Relaxed structures from a DFT study of Ag at the coincidence interface of Cu(111) with bcc Ta(110)

They can include metastable forms and reference structures, such as a clean host or a free molecule. Learned potentials proposed many of the starting structures, and made any amorphous part.

A periodic cell (AgCu97Ta40), relaxed in r2SCAN with the first 24 atoms held:
138
Lattice="7.5846 4.379 0 -2.5282 8.7579 0 0.9129 1.7468 23.9855" pbc="T T T"
Ta 0.338 3.872 20.048
Ta 3.619 4.77 20.002
Ta 6.896 5.652 20.015
Ta 4.634 7.392 20.05
Ta -0.975 8.268 20.037
Ta 0.043 10.903 19.997
Ta 3.338 11.817 20.033
Ta 1.357 6.507 20.109
Ta 2.33 9.189 20.098
Ta 5.619 10.016 20.083
Cu 1.108 2.26 22.237
Cu 2.27 4.449 22.222
Cu 5.094 4.63 22.236
Cu 1.385 11.192 22.22
Cu 3.554 6.615 22.31
Cu 6.22 6.824 22.319
Cu 0.084 9.008 22.298
Cu 5.026 13.202 22.303
Cu 4.904 8.844 22.408
Cu 3.815 10.988 22.425
Cu 6.289 11.154 22.401
Cu 7.389 9.021 22.455
Cu 1.112 6.769 22.619
Cu 2.482 8.844 22.604
Cu 2.82 2.096 0.333
Cu 0.262 2.051 0.41
Cu 6.601 4.244 0.391
Cu 4.076 4.254 0.399
Cu -0.959 8.679 0.372
Cu 2.818 10.82 0.413
Cu 1.535 4.216 0.498
Cu 5.323 6.426 0.504
Cu 4.088 8.609 0.51
Cu 1.544 8.656 0.502
Cu 5.364 10.848 0.451
Cu -1.018 4.248 0.59
Cu 2.818 6.389 0.55
Cu 0.258 6.468 0.597
Cu 1.576 1.357 2.462
Cu 0.29 3.515 2.549
Cu 2.839 3.528 2.493
Cu 5.364 3.532 2.479
Cu 6.628 5.714 2.503
Cu 1.556 10.113 2.501
Cu 4.075 10.099 2.519
Cu 5.361 12.302 2.487
Cu -1.004 5.72 2.596
Cu 1.54 5.702 2.578
Cu 4.087 5.701 2.55
Cu 0.273 7.928 2.563
Cu 2.798 7.898 2.558
Cu 5.322 7.891 2.586
Cu 0.32 0.62 4.552
Cu 1.578 2.808 4.56
Cu 4.105 2.805 4.555
Cu 0.278 4.989 4.618
Cu 2.824 4.989 4.588
Cu 5.371 4.992 4.561
Cu -0.985 7.181 4.631
Cu 1.536 7.172 4.624
Cu 4.064 7.172 4.62
Cu 6.616 7.181 4.589
Cu 0.296 9.379 4.585
Cu 2.812 9.36 4.592
Cu 5.322 9.364 4.635
Cu 4.099 11.557 4.566
Cu 0.317 2.091 6.604
Cu 2.837 2.08 6.625
Cu 1.562 4.281 6.631
Cu 4.106 4.271 6.6
Cu 6.645 4.26 6.599
Cu 5.357 6.463 6.624
Cu 2.838 10.805 6.625
Cu 2.805 6.45 6.678
Cu 0.282 6.45 6.709
Cu -0.968 8.639 6.674
Cu 1.548 8.628 6.67
Cu 4.066 8.629 6.708
Cu 6.614 8.654 6.664
Cu 5.337 10.814 6.714
Cu 2.824 3.583 8.634
Cu 6.649 5.731 8.613
Cu 2.853 12.255 8.593
Cu 1.541 1.37 8.686
Cu 0.329 3.562 8.683
Cu 4.107 5.747 8.664
Cu 5.416 7.944 8.708
Cu 1.555 10.082 8.681
Cu -0.949 5.744 8.806
Cu 1.573 5.734 8.79
Cu 0.29 7.921 8.777
Cu 2.795 7.904 8.792
Cu 4.076 10.051 8.839
Cu 5.329 12.268 8.754
Cu 5.429 4.914 10.566
Cu 1.53 11.619 10.577
Cu 6.804 7.084 10.731
Cu 1.652 2.874 10.777
Cu 0.183 9.491 10.762
Cu 5.301 13.7 10.8
Cu 0.359 4.909 10.869
Cu 2.968 5.051 10.858
Cu -0.982 7.312 10.889
Ag 4.265 7.309 10.929
Cu 3.938 11.477 10.901
Cu 1.461 7.107 10.959
Cu 2.588 9.352 10.968
Cu 5.507 9.55 10.983
Ta 0.954 1.705 13.108
Ta 1.936 4.321 13.148
Ta 5.248 5.225 13.093
Ta 1.742 11.311 13.09
Ta -0.308 6.088 13.177
Ta 2.913 6.934 13.248
Ta 6.271 7.874 13.161
Ta 0.716 8.684 13.159
Ta 3.995 9.574 13.195
Ta 5.021 12.21 13.156
Ta 0.322 3.894 15.444
Ta 3.612 4.756 15.411
Ta 6.892 5.652 15.402
Ta -0.949 8.269 15.446
Ta 0.071 10.888 15.398
Ta 3.356 11.778 15.42
Ta 1.321 6.516 15.496
Ta 4.614 7.39 15.464
Ta 2.347 9.148 15.473
Ta 5.623 10.022 15.473
Ta 0.954 1.704 17.721
Ta 1.967 4.334 17.737
Ta 5.245 5.209 17.721
Ta 1.704 11.338 17.721
Ta 4.997 12.217 17.75
Ta -0.312 6.076 17.802
Ta 2.969 6.969 17.791
Ta 6.257 7.831 17.763
Ta 0.698 8.709 17.777
Ta 3.98 9.597 17.796

A periodic cell (AgCu97Ta40), relaxed in r2SCAN with the first 24 atoms held:
138
Lattice="7.5846 4.379 0 -2.5282 8.7579 0 0.9129 1.7468 23.9855" pbc="T T T"
Ta 0.338 3.872 20.048
Ta 3.619 4.77 20.002
Ta 6.896 5.652 20.015
Ta 4.634 7.392 20.05
Ta -0.975 8.268 20.037
Ta 0.043 10.903 19.997
Ta 3.338 11.817 20.033
Ta 1.357 6.507 20.109
Ta 2.33 9.189 20.098
Ta 5.619 10.016 20.083
Cu 1.108 2.26 22.237
Cu 2.27 4.449 22.222
Cu 5.094 4.63 22.236
Cu 1.385 11.192 22.22
Cu 3.554 6.615 22.31
Cu 6.22 6.824 22.319
Cu 0.084 9.008 22.298
Cu 5.026 13.202 22.303
Cu 4.904 8.844 22.408
Cu 3.815 10.988 22.425
Cu 6.289 11.154 22.401
Cu 7.389 9.021 22.455
Cu 1.112 6.769 22.619
Cu 2.482 8.844 22.604
Cu 2.813 2.09 0.333
Cu 0.255 2.044 0.411
Cu 4.069 4.248 0.399
Cu 6.594 4.238 0.391
Cu -0.966 8.672 0.372
Cu 2.811 10.814 0.412
Cu 1.527 4.209 0.498
Cu 5.316 6.42 0.504
Cu 1.538 8.65 0.501
Cu 4.081 8.601 0.51
Cu 5.357 10.841 0.451
Cu -1.025 4.242 0.589
Cu 2.81 6.382 0.551
Cu 0.252 6.462 0.596
Cu 1.563 1.345 2.462
Cu 2.825 3.516 2.491
Cu 5.352 3.522 2.478
Cu 6.615 5.702 2.506
Cu 1.544 10.102 2.499
Cu 4.064 10.087 2.517
Cu 5.35 12.291 2.485
Cu 0.276 3.504 2.55
Cu -1.016 5.708 2.595
Cu 1.526 5.689 2.58
Cu 4.074 5.688 2.552
Cu 0.263 7.916 2.561
Cu 2.786 7.885 2.557
Cu 5.309 7.878 2.587
Cu 0.303 0.603 4.552
Cu 1.558 2.791 4.558
Cu 4.088 2.79 4.55
Cu 0.254 4.97 4.624
Cu 2.803 4.967 4.59
Cu 5.353 4.976 4.565
Cu -0.999 7.166 4.625
Cu 1.519 7.152 4.625
Cu 4.046 7.153 4.62
Cu 6.595 7.164 4.595
Cu 2.797 9.342 4.59
Cu 5.305 9.345 4.634
Cu 0.282 9.362 4.583
Cu 4.083 11.541 4.558
Cu 0.292 2.066 6.603
Cu 2.813 2.062 6.614
Cu 4.083 4.248 6.603
Cu 6.624 4.237 6.596
Cu 1.528 4.253 6.633
Cu 5.33 6.442 6.636
Cu 2.817 10.788 6.613
Cu 0.259 6.426 6.713
Cu 2.782 6.414 6.676
Cu -0.98 8.62 6.671
Cu 1.533 8.6 6.67
Cu 4.048 8.601 6.704
Cu 6.576 8.626 6.686
Cu 5.323 10.799 6.695
Cu 2.793 3.562 8.631
Cu 6.622 5.7 8.608
Cu 2.825 12.23 8.597
Cu 1.518 1.348 8.68
Cu 0.284 3.524 8.689
Cu 4.083 5.723 8.68
Cu 1.516 10.066 8.654
Cu 5.316 12.253 8.739
Cu -0.982 5.71 8.803
Cu 1.534 5.69 8.797
Cu 2.8 7.825 8.774
Cu 0.278 7.89 8.792
Cu 5.35 7.903 8.78
Cu 4.065 10.049 8.775
Cu 4.016 2.86 10.586
Cu 5.392 4.907 10.561
Cu 6.727 7.041 10.731
Cu 1.616 2.861 10.77
Cu 0.106 9.454 10.776
Cu 5.269 13.681 10.798
Cu 0.288 4.845 10.879
Cu 2.967 5.082 10.857
Cu -1.05 7.239 10.876
Ag 2.64 9.231 10.944
Cu 5.429 9.422 10.945
Cu 3.948 11.496 10.887
Cu 1.385 6.991 10.989
Cu 4.317 7.176 10.96
Ta 0.947 1.716 13.107
Ta 1.938 4.336 13.136
Ta 5.244 5.242 13.077
Ta 6.256 7.873 13.142
Ta 1.746 11.328 13.107
Ta -0.312 6.092 13.178
Ta 2.954 6.958 13.193
Ta 0.7 8.684 13.184
Ta 5.021 12.229 13.161
Ta 4.042 9.6 13.25
Ta 0.327 3.903 15.439
Ta 3.611 4.768 15.401
Ta 6.892 5.663 15.403
Ta 0.072 10.899 15.398
Ta 3.356 11.79 15.43
Ta 1.337 6.526 15.478
Ta 4.616 7.399 15.459
Ta -0.946 8.279 15.452
Ta 2.35 9.157 15.479
Ta 5.64 10.033 15.492
Ta 0.956 1.712 17.721
Ta 1.968 4.342 17.732
Ta 5.243 5.215 17.716
Ta 1.702 11.344 17.726
Ta -0.306 6.079 17.802
Ta 2.971 6.972 17.785
Ta 6.26 7.834 17.763
Ta 0.7 8.712 17.779
Ta 3.982 9.601 17.801
Ta 4.998 12.225 17.754

A periodic cell (AgCu97Ta40), relaxed in r2SCAN with the first 24 atoms held:
138
Lattice="7.5846 4.379 0 -2.5282 8.7579 0 0.9129 1.7468 23.9855" pbc="T T T"
Ta 0.338 3.872 20.048
Ta 3.619 4.77 20.002
Ta 6.896 5.652 20.015
Ta 4.634 7.392 20.05
Ta -0.975 8.268 20.037
Ta 0.043 10.903 19.997
Ta 3.338 11.817 20.033
Ta 1.357 6.507 20.109
Ta 2.33 9.189 20.098
Ta 5.619 10.016 20.083
Cu 1.108 2.26 22.237
Cu 2.27 4.449 22.222
Cu 5.094 4.63 22.236
Cu 1.385 11.192 22.22
Cu 3.554 6.615 22.31
Cu 6.22 6.824 22.319
Cu 0.084 9.008 22.298
Cu 5.026 13.202 22.303
Cu 4.904 8.844 22.408
Cu 3.815 10.988 22.425
Cu 6.289 11.154 22.401
Cu 7.389 9.021 22.455
Cu 1.112 6.769 22.619
Cu 2.482 8.844 22.604
Cu 2.821 2.078 0.334
Cu 0.262 2.031 0.409
Cu 4.077 4.235 0.4
Cu 6.601 4.226 0.39
Cu -0.958 8.66 0.371
Cu 2.82 10.803 0.413
Cu 1.534 4.195 0.495
Cu 2.817 6.368 0.548
Cu 5.324 6.407 0.504
Cu 1.547 8.638 0.503
Cu 4.09 8.588 0.509
Cu 5.366 10.829 0.451
Cu -1.016 4.228 0.59
Cu 0.26 6.449 0.597
Cu 1.578 1.321 2.458
Cu 2.838 3.493 2.492
Cu 5.366 3.499 2.479
Cu 6.627 5.68 2.503
Cu 1.561 10.081 2.5
Cu 4.08 10.064 2.516
Cu 5.364 12.268 2.482
Cu 0.289 3.477 2.55
Cu -1.001 5.683 2.595
Cu 1.539 5.663 2.578
Cu 4.086 5.665 2.552
Cu 0.278 7.893 2.559
Cu 2.802 7.861 2.557
Cu 5.323 7.855 2.59
Cu 0.322 0.571 4.544
Cu 1.579 2.753 4.557
Cu 4.109 2.759 4.553
Cu 0.276 4.93 4.624
Cu 2.822 4.935 4.593
Cu 5.37 4.945 4.564
Cu -0.979 7.131 4.618
Cu 1.542 7.116 4.62
Cu 4.066 7.12 4.627
Cu 6.613 7.128 4.599
Cu 0.305 9.328 4.576
Cu 2.821 9.309 4.586
Cu 5.329 9.311 4.639
Cu 4.105 11.509 4.557
Cu 0.318 2.022 6.606
Cu 2.848 2.013 6.615
Cu 1.558 4.196 6.636
Cu 4.105 4.213 6.607
Cu 6.647 4.2 6.588
Cu 5.353 6.398 6.65
Cu -0.96 8.581 6.649
Cu 2.846 10.745 6.61
Cu 0.284 6.374 6.692
Cu 2.814 6.377 6.689
Cu 1.565 8.553 6.653
Cu 4.079 8.562 6.713
Cu 6.607 8.576 6.694
Cu 5.349 10.755 6.698
Cu 2.841 3.495 8.639
Cu 6.657 5.652 8.617
Cu 2.859 12.19 8.58
Cu 0.316 3.459 8.716
Cu 1.573 5.601 8.747
Cu 4.116 5.675 8.721
Cu 0.278 7.838 8.72
Cu 1.575 9.978 8.652
Cu -0.967 10.057 8.672
Cu 5.335 12.208 8.723
Cu -0.95 5.651 8.802
Cu 2.846 7.813 8.8
Cu 5.386 7.848 8.791
Cu 4.083 9.995 8.798
Cu 1.583 11.476 10.539
Cu 5.478 4.816 10.589
Cu 0.218 9.394 10.735
Cu 1.692 2.805 10.787
Cu 6.736 6.957 10.77
Cu 5.365 13.648 10.783
Cu 0.257 4.735 10.919
Cu 3.093 4.93 10.914
Ag 1.479 6.979 10.944
Cu -1.077 7.176 10.852
Cu 2.702 9.261 10.943
Cu 5.401 9.357 10.921
Cu 3.985 11.404 10.88
Cu 4.3 7.161 10.967
Ta 0.94 1.744 13.108
Ta 5.244 5.278 13.089
Ta 6.239 7.904 13.149
Ta 1.708 11.37 13.071
Ta 5 12.26 13.148
Ta 1.902 4.375 13.159
Ta -0.347 6.12 13.197
Ta 0.729 8.735 13.18
Ta 3.987 9.626 13.192
Ta 2.995 6.984 13.251
Ta 0.311 3.926 15.445
Ta 3.602 4.79 15.414
Ta 6.891 5.682 15.408
Ta -0.951 8.3 15.442
Ta 0.064 10.922 15.39
Ta 3.342 11.813 15.418
Ta 1.326 6.55 15.487
Ta 4.619 7.424 15.478
Ta 2.344 9.183 15.476
Ta 5.612 10.056 15.477
Ta 0.955 1.719 17.719
Ta 1.963 4.35 17.738
Ta 5.244 5.222 17.724
Ta 1.698 11.354 17.718
Ta -0.314 6.091 17.803
Ta 2.967 6.982 17.794
Ta 6.256 7.845 17.765
Ta 0.697 8.723 17.775
Ta 3.976 9.614 17.794
Ta 4.996 12.234 17.75

A periodic cell (AgCu97Ta40), relaxed in r2SCAN with the first 24 atoms held:
138
Lattice="7.5846 4.379 0 -2.5282 8.7579 0 0.9129 1.7468 23.9855" pbc="T T T"
Ta 0.338 3.872 20.048
Ta 3.619 4.77 20.002
Ta 6.896 5.652 20.015
Ta 4.634 7.392 20.05
Ta -0.975 8.268 20.037
Ta 0.043 10.903 19.997
Ta 3.338 11.817 20.033
Ta 1.357 6.507 20.109
Ta 2.33 9.189 20.098
Ta 5.619 10.016 20.083
Cu 1.108 2.26 22.237
Cu 2.27 4.449 22.222
Cu 5.094 4.63 22.236
Cu 1.385 11.192 22.22
Cu 3.554 6.615 22.31
Cu 6.22 6.824 22.319
Cu 0.084 9.008 22.298
Cu 5.026 13.202 22.303
Cu 4.904 8.844 22.408
Cu 3.815 10.988 22.425
Cu 6.289 11.154 22.401
Cu 7.389 9.021 22.455
Cu 1.112 6.769 22.619
Cu 2.482 8.844 22.604
Cu 2.829 2.079 0.333
Cu 0.271 2.033 0.408
Cu 4.085 4.237 0.399
Cu 6.61 4.228 0.389
Cu -0.95 8.662 0.371
Cu 2.828 10.804 0.414
Cu 1.542 4.198 0.493
Cu 2.825 6.371 0.548
Cu 5.332 6.409 0.504
Cu 1.555 8.639 0.504
Cu 4.097 8.591 0.51
Cu 5.373 10.83 0.451
Cu -1.008 4.23 0.591
Cu 0.267 6.449 0.6
Cu 1.595 1.325 2.458
Cu 0.306 3.482 2.548
Cu 2.854 3.498 2.488
Cu 5.382 3.503 2.476
Cu 6.644 5.684 2.501
Cu 1.576 10.082 2.501
Cu 4.094 10.066 2.52
Cu 5.379 12.272 2.482
Cu -0.988 5.685 2.6
Cu 1.554 5.666 2.578
Cu 4.101 5.67 2.551
Cu 0.292 7.895 2.562
Cu 2.816 7.864 2.56
Cu 5.337 7.858 2.592
Cu 0.347 0.578 4.544
Cu 4.133 2.764 4.546
Cu 1.605 2.762 4.554
Cu 0.297 4.936 4.625
Cu 2.844 4.942 4.592
Cu 5.395 4.951 4.557
Cu -0.961 7.136 4.623
Cu 1.562 7.119 4.622
Cu 4.087 7.125 4.631
Cu 6.641 7.136 4.593
Cu 0.327 9.33 4.579
Cu 2.842 9.312 4.593
Cu 5.346 9.313 4.648
Cu 4.126 11.515 4.558
Cu 0.356 2.036 6.602
Cu 2.879 2.018 6.606
Cu 1.587 4.214 6.638
Cu 4.139 4.217 6.593
Cu 6.679 4.211 6.588
Cu 5.397 6.411 6.631
Cu 2.875 10.751 6.61
Cu 0.306 6.383 6.695
Cu 2.839 6.385 6.696
Cu 1.593 8.549 6.662
Cu -0.93 8.583 6.658
Cu 4.098 8.559 6.737
Cu 6.635 8.584 6.698
Cu 5.368 10.758 6.704
Cu 2.874 3.497 8.619
Cu 6.709 5.673 8.615
Cu 1.615 9.976 8.637
Cu 2.895 12.201 8.581
Cu 0.361 3.483 8.721
Cu 4.197 5.688 8.658
Cu 0.326 7.833 8.748
Cu -0.926 10.066 8.663
Cu 5.367 12.213 8.729
Cu -0.929 5.663 8.798
Cu 1.581 5.657 8.768
Cu 5.425 7.86 8.8
Cu 4.105 9.988 8.811
Cu 2.865 7.789 8.875
Cu 1.628 11.448 10.529
Cu 5.571 4.827 10.6
Cu 0.267 9.38 10.705
Cu 1.706 2.773 10.796
Cu 6.79 6.996 10.777
Cu 5.423 13.661 10.776
Cu 0.326 4.82 10.904
Ag 3.064 5.037 10.892
Cu -1.002 7.201 10.851
Cu 5.468 9.408 10.938
Cu 4.018 11.391 10.873
Cu 1.422 7.071 10.967
Cu 4.362 7.268 11.005
Cu 2.696 9.208 10.963
Ta 0.924 1.741 13.119
Ta 5.24 5.297 13.112
Ta 0.717 8.731 13.147
Ta 1.716 11.377 13.072
Ta 4.996 12.261 13.138
Ta 1.872 4.348 13.219
Ta -0.324 6.131 13.177
Ta 2.935 7.001 13.209
Ta 6.241 7.912 13.158
Ta 3.99 9.626 13.188
Ta 3.596 4.794 15.422
Ta 6.881 5.682 15.413
Ta -0.956 8.299 15.436
Ta 0.063 10.922 15.395
Ta 3.34 11.815 15.412
Ta 0.294 3.924 15.468
Ta 1.319 6.551 15.485
Ta 4.597 7.427 15.464
Ta 2.337 9.184 15.465
Ta 5.609 10.06 15.472
Ta 0.952 1.717 17.722
Ta 1.961 4.351 17.745
Ta 5.24 5.223 17.724
Ta 1.7 11.352 17.721
Ta 4.992 12.232 17.747
Ta -0.318 6.094 17.801
Ta 2.961 6.985 17.791
Ta 6.25 7.847 17.768
Ta 0.694 8.723 17.768
Ta 3.973 9.613 17.791

A periodic cell (AgCu97Ta40), relaxed in r2SCAN with the first 24 atoms held:
138
Lattice="7.5846 4.379 0 -2.5282 8.7579 0 0.9129 1.7468 23.9855" pbc="T T T"
Ta 0.338 3.872 20.048
Ta 3.619 4.77 20.002
Ta 6.896 5.652 20.015
Ta 4.634 7.392 20.05
Ta -0.975 8.268 20.037
Ta 0.043 10.903 19.997
Ta 3.338 11.817 20.033
Ta 1.357 6.507 20.109
Ta 2.33 9.189 20.098
Ta 5.619 10.016 20.083
Cu 1.108 2.26 22.237
Cu 2.27 4.449 22.222
Cu 5.094 4.63 22.236
Cu 1.385 11.192 22.22
Cu 3.554 6.615 22.31
Cu 6.22 6.824 22.319
Cu 0.084 9.008 22.298
Cu 5.026 13.202 22.303
Cu 4.904 8.844 22.408
Cu 3.815 10.988 22.425
Cu 6.289 11.154 22.401
Cu 7.389 9.021 22.455
Cu 1.112 6.769 22.619
Cu 2.482 8.844 22.604
Cu 2.818 2.084 0.333
Cu 0.26 2.038 0.41
Cu 4.074 4.242 0.4
Cu 6.599 4.232 0.391
Cu -0.961 8.666 0.371
Cu 2.817 10.809 0.413
Cu 1.532 4.203 0.496
Cu 2.816 6.376 0.549
Cu 5.321 6.414 0.503
Cu 1.544 8.644 0.501
Cu 4.087 8.595 0.509
Cu 5.363 10.835 0.451
Cu -1.019 4.236 0.589
Cu 0.257 6.456 0.597
Cu 1.573 1.334 2.459
Cu 0.285 3.492 2.55
Cu 2.834 3.505 2.491
Cu 5.362 3.511 2.479
Cu 6.623 5.692 2.504
Cu 1.555 10.091 2.498
Cu 4.074 10.076 2.517
Cu 5.359 12.28 2.485
Cu -1.005 5.697 2.595
Cu 1.536 5.677 2.578
Cu 4.083 5.677 2.551
Cu 0.273 7.905 2.56
Cu 2.797 7.874 2.558
Cu 5.319 7.867 2.587
Cu 0.314 0.588 4.548
Cu 1.571 2.773 4.557
Cu 4.103 2.771 4.551
Cu 2.817 4.949 4.588
Cu 0.271 4.953 4.624
Cu 5.365 4.962 4.563
Cu 1.534 7.136 4.624
Cu 4.061 7.137 4.623
Cu 6.608 7.148 4.596
Cu -0.984 7.151 4.624
Cu 0.294 9.347 4.578
Cu 2.813 9.327 4.59
Cu 5.324 9.332 4.633
Cu 4.096 11.525 4.561
Cu 0.307 2.046 6.604
Cu 2.83 2.041 6.614
Cu 1.547 4.228 6.636
Cu 4.101 4.22 6.598
Cu 6.636 4.22 6.595
Cu 5.348 6.423 6.643
Cu 2.836 10.763 6.622
Cu 0.28 6.405 6.712
Cu 2.803 6.382 6.672
Cu -0.973 8.604 6.661
Cu 1.539 8.589 6.657
Cu 4.082 8.591 6.697
Cu 6.602 8.605 6.688
Cu 5.343 10.782 6.698
Cu 2.816 3.531 8.636
Cu 6.654 5.674 8.619
Cu 2.85 12.212 8.599
Cu 0.312 3.485 8.703
Cu 4.14 5.641 8.682
Cu -0.987 10.083 8.681
Cu 1.53 10.069 8.675
Cu 5.32 12.236 8.74
Cu 1.522 5.618 8.812
Cu -0.969 5.679 8.804
Cu 0.227 7.863 8.773
Cu 5.425 7.869 8.796
Cu 4.099 10.063 8.809
Ag 2.821 7.825 8.923
Cu 5.444 4.872 10.593
Cu 1.531 11.575 10.582
Cu 0.195 9.42 10.748
Cu 1.663 2.84 10.783
Cu 6.763 7.008 10.763
Cu 5.331 13.658 10.796
Cu 0.301 4.829 10.899
Cu 3.005 5.08 10.871
Cu -1.047 7.209 10.873
Cu 5.42 9.402 10.938
Cu 3.941 11.421 10.909
Cu 1.392 7.02 11.035
Cu 4.345 7.204 11.039
Cu 2.61 9.271 11.076
Ta 0.944 1.729 13.11
Ta 1.931 4.35 13.142
Ta 5.225 5.257 13.093
Ta 1.741 11.33 13.094
Ta -0.322 6.104 13.184
Ta 2.941 6.977 13.208
Ta 6.253 7.882 13.153
Ta 0.707 8.704 13.173
Ta 4.018 9.601 13.218
Ta 5.006 12.242 13.158
Ta 0.321 3.911 15.441
Ta 3.604 4.774 15.409
Ta 6.888 5.669 15.404
Ta -0.952 8.285 15.447
Ta 0.068 10.906 15.397
Ta 3.35 11.798 15.425
Ta 1.328 6.534 15.483
Ta 4.61 7.406 15.465
Ta 2.345 9.165 15.48
Ta 5.627 10.04 15.483
Ta 0.954 1.713 17.721
Ta 1.966 4.344 17.735
Ta 5.242 5.217 17.72
Ta 1.702 11.345 17.724
Ta -0.311 6.082 17.802
Ta 2.967 6.977 17.788
Ta 6.259 7.838 17.764
Ta 0.696 8.715 17.778
Ta 3.981 9.604 17.798
Ta 4.996 12.227 17.751

A periodic cell (AgCu97Ta40), relaxed in r2SCAN with the first 24 atoms held:
138
Lattice="7.5846 4.379 0 -2.5282 8.7579 0 0.9129 1.7468 23.9855" pbc="T T T"
Ta 0.338 3.872 20.048
Ta 3.619 4.77 20.002
Ta 6.896 5.652 20.015
Ta 4.634 7.392 20.05
Ta -0.975 8.268 20.037
Ta 0.043 10.903 19.997
Ta 3.338 11.817 20.033
Ta 1.357 6.507 20.109
Ta 2.33 9.189 20.098
Ta 5.619 10.016 20.083
Cu 1.108 2.26 22.237
Cu 2.27 4.449 22.222
Cu 5.094 4.63 22.236
Cu 1.385 11.192 22.22
Cu 3.554 6.615 22.31
Cu 6.22 6.824 22.319
Cu 0.084 9.008 22.298
Cu 5.026 13.202 22.303
Cu 4.904 8.844 22.408
Cu 3.815 10.988 22.425
Cu 6.289 11.154 22.401
Cu 7.389 9.021 22.455
Cu 1.112 6.769 22.619
Cu 2.482 8.844 22.604
Cu 2.814 2.112 0.333
Cu 0.258 2.066 0.413
Cu 4.07 4.269 0.399
Cu 6.596 4.259 0.391
Cu -0.964 8.695 0.37
Cu 2.813 10.835 0.412
Cu 5.358 10.864 0.449
Cu 1.53 4.234 0.5
Cu 5.318 6.441 0.504
Cu 4.084 8.624 0.51
Cu 1.54 8.671 0.499
Cu -1.022 4.263 0.589
Cu 2.814 6.407 0.554
Cu 0.252 6.484 0.594
Cu 1.567 1.385 2.465
Cu 2.828 3.558 2.495
Cu 5.353 3.56 2.478
Cu 6.618 5.741 2.505
Cu 1.545 10.142 2.501
Cu 4.066 10.127 2.517
Cu 5.35 12.331 2.484
Cu 0.282 3.543 2.55
Cu -1.014 5.749 2.59
Cu 1.53 5.732 2.578
Cu 4.078 5.729 2.553
Cu 2.79 7.929 2.557
Cu 5.314 7.919 2.584
Cu 0.264 7.958 2.559
Cu 0.305 0.658 4.555
Cu 1.565 2.848 4.564
Cu 4.087 2.847 4.557
Cu 0.262 5.029 4.614
Cu 2.808 5.032 4.59
Cu 5.356 5.03 4.565
Cu -0.999 7.225 4.62
Cu 1.525 7.219 4.62
Cu 4.052 7.214 4.616
Cu 6.603 7.218 4.589
Cu 0.284 9.419 4.593
Cu 2.798 9.403 4.595
Cu 5.309 9.403 4.628
Cu 4.082 11.597 4.56
Cu 0.303 2.138 6.605
Cu 2.818 2.129 6.637
Cu 1.538 4.333 6.629
Cu 4.079 4.325 6.606
Cu 6.626 4.305 6.603
Cu 5.338 6.51 6.622
Cu 2.811 10.867 6.624
Cu 0.271 6.511 6.683
Cu 2.789 6.511 6.673
Cu -0.984 8.689 6.68
Cu 1.54 8.685 6.69
Cu 4.048 8.679 6.704
Cu 6.587 8.697 6.663
Cu 5.319 10.872 6.69
Cu 2.786 3.643 8.642
Cu 5.342 3.575 8.607
Cu 6.634 5.782 8.599
Cu 1.521 1.418 8.7
Cu 0.291 3.616 8.68
Cu -0.944 5.815 8.732
Cu 4.068 5.824 8.66
Cu 5.354 7.974 8.729
Cu 1.536 10.154 8.711
Cu 1.555 5.803 8.759
Cu 0.285 7.99 8.785
Cu 2.809 7.966 8.847
Cu 4.027 10.147 8.768
Cu 5.314 12.317 8.772
Cu 5.368 5.055 10.537
Cu 3.997 2.964 10.612
Cu 6.72 7.14 10.714
Cu 1.584 2.912 10.777
Cu 0.405 4.979 10.841
Cu 2.945 5.154 10.845
Cu 0.191 9.579 10.795
Cu 5.252 13.756 10.81
Cu 1.502 7.175 10.933
Cu 4.227 7.274 10.929
Cu -0.936 7.421 10.923
Ag 5.429 9.555 10.928
Cu 3.842 11.61 10.922
Cu 2.615 9.374 10.983
Ta 0.964 1.68 13.115
Ta 1.96 4.302 13.135
Ta 5.268 5.185 13.067
Ta 1.732 11.274 13.105
Ta -0.279 6.063 13.191
Ta 2.972 6.922 13.187
Ta 6.247 7.825 13.166
Ta 0.726 8.652 13.162
Ta 5.051 12.175 13.166
Ta 3.965 9.558 13.255
Ta 0.329 3.876 15.435
Ta 3.622 4.737 15.403
Ta 6.899 5.631 15.396
Ta 0.071 10.872 15.407
Ta 3.363 11.759 15.43
Ta 1.348 6.497 15.479
Ta 4.62 7.367 15.462
Ta -0.936 8.248 15.45
Ta 2.343 9.127 15.491
Ta 5.635 10.001 15.484
Ta 0.956 1.697 17.72
Ta 1.968 4.328 17.735
Ta 5.249 5.199 17.714
Ta 1.703 11.331 17.73
Ta -0.306 6.066 17.802
Ta 2.975 6.958 17.783
Ta 6.261 7.822 17.762
Ta 0.701 8.698 17.779
Ta 3.984 9.589 17.804
Ta 5.002 12.21 17.754
